Relaxed surfaces of Fe3Cu (Pm-3m)

Miller indices refer to the conventional cell with roughly a = 3.6 Å. A slab's termination, or an adsorbate's site, needn't be the most stable one. Unless it was free, the lattice is the bulk crystal's, which may come from another functional.

A (111) slab (5 Cu and 15 Fe atoms, net moment 42.6 μB), relaxed in r2SCAN:
20
Lattice="5.1211 0 0 2.5606 4.435 0 0 0 22.5027" pbc="T T F"
Fe 1.279 0.738 7.095
Fe 3.843 0.738 7.095
Fe 2.561 2.959 7.095
Cu 5.121 2.957 7.091
Cu 2.561 1.478 9.168
Fe 5.121 1.478 9.173
Fe 3.84 3.696 9.173
Fe 6.402 3.696 9.173
Cu 0 0 11.251
Fe 2.561 0 11.251
Fe 1.28 2.218 11.251
Fe 3.841 2.218 11.251
Fe 1.28 0.739 13.329
Fe 3.841 0.739 13.329
Fe 2.561 2.957 13.329
Cu 5.121 2.957 13.335
Cu 2.561 1.478 15.412
Fe 5.121 1.476 15.408
Fe 3.839 3.697 15.408
Fe 6.403 3.697 15.408

A (100) slab (3 Cu and 9 Fe atoms, net moment 25.6 μB), relaxed in r2SCAN with the first 4 atoms held:
12
Lattice="3.6212 0 0 0 3.6212 0 0 0 23.1929" pbc="T T F"
Cu 0 0 10.691
Fe 1.811 1.811 10.691
Fe 1.811 0 12.502
Fe 0 1.811 12.502
Cu 0 0 7.131
Fe 1.811 1.811 7.237
Fe 1.811 0 8.897
Fe 0 1.811 8.897
Cu 0 0 14.286
Fe 1.811 1.811 14.315
Fe 1.811 0 16.086
Fe 0 1.811 16.086

A (110) slab (4 Cu and 12 Fe atoms, net moment 34.7 μB), relaxed in r2SCAN with the first 8 atoms held:
16
Lattice="3.6212 0 0 0 5.1211 0 0 0 23.1019" pbc="T T F"
Cu 0 0 9.631
Fe 0 2.561 9.631
Fe 1.811 1.28 10.911
Fe 1.811 3.841 10.911
Fe 0 0 12.191
Cu 0 2.561 12.191
Fe 1.811 1.28 13.471
Fe 1.811 3.841 13.471
Fe 0 0 7.105
Cu 0 2.561 7.124
Fe 1.811 1.264 8.295
Fe 1.811 3.857 8.295
Fe 0 2.561 14.711
Cu 0 0 14.826
Fe 1.811 1.319 15.889
Fe 1.811 3.802 15.889

A (221) slab (18 Cu and 54 Fe atoms, net moment 154.9 μB), relaxed in r2SCAN:
72
Lattice="5.1211 0 0 0 15.3633 0 0 0 25.0035" pbc="T T F"
Cu 2.561 14.605 7.225
Fe 0 14.738 7.208
Fe 1.246 4.562 7.777
Fe 3.875 4.562 7.777
Fe 1.279 12.525 7.876
Fe 3.842 12.525 7.876
Fe 0 2.352 8.153
Cu 2.561 2.412 8.167
Cu 0 10.318 8.288
Fe 2.561 10.303 8.335
Fe 1.266 8.119 8.85
Fe 3.855 8.119 8.85
Fe 1.273 0.437 8.978
Fe 3.848 0.437 8.978
Cu 2.561 5.988 9.31
Fe 0 5.96 9.415
Cu 0 13.745 9.657
Fe 2.561 13.759 9.652
Fe 1.276 3.733 9.969
Fe 3.845 3.733 9.969
Fe 1.282 11.566 10.135
Fe 3.839 11.566 10.135
Fe 0 9.408 10.646
Fe 2.561 1.679 10.744
Cu 2.561 9.405 10.669
Cu 0 1.682 10.756
Fe 1.283 7.241 11.186
Fe 3.838 7.241 11.186
Fe 1.28 14.98 11.48
Fe 3.841 14.98 11.48
Fe 2.561 5.056 11.73
Cu 0 5.061 11.764
Fe 0 12.816 11.976
Cu 2.561 12.821 11.994
Fe 1.28 2.987 12.502
Fe 3.841 2.987 12.502
Fe 1.28 10.669 12.502
Fe 3.841 10.669 12.502
Cu 0 8.517 13.01
Fe 2.561 8.522 13.027
Cu 2.561 0.913 13.239
Fe 0 0.919 13.273
Fe 1.281 6.358 13.524
Fe 3.84 6.358 13.524
Fe 1.278 14.097 13.818
Fe 3.844 14.097 13.818
Cu 2.561 4.293 14.248
Fe 0 4.295 14.26
Cu 0 11.933 14.335
Fe 2.561 11.93 14.358
Fe 1.278 9.772 14.869
Fe 3.843 9.772 14.869
Fe 1.285 2.242 15.035
Fe 3.836 2.242 15.035
Cu 2.561 7.593 15.347
Fe 0 7.578 15.351
Fe 2.561 0.014 15.588
Cu 0 15.35 15.693
Fe 1.288 5.537 16.025
Fe 3.834 5.537 16.025
Fe 1.294 13.219 16.154
Fe 3.827 13.219 16.154
Fe 0 11.035 16.669
Cu 2.561 11.02 16.715
Cu 0 3.563 16.836
Fe 2.561 3.623 16.851
Fe 1.281 8.813 17.127
Fe 3.84 8.813 17.127
Fe 1.314 1.412 17.227
Fe 3.807 1.412 17.227
Fe 2.561 6.6 17.796
Cu 0 6.733 17.778
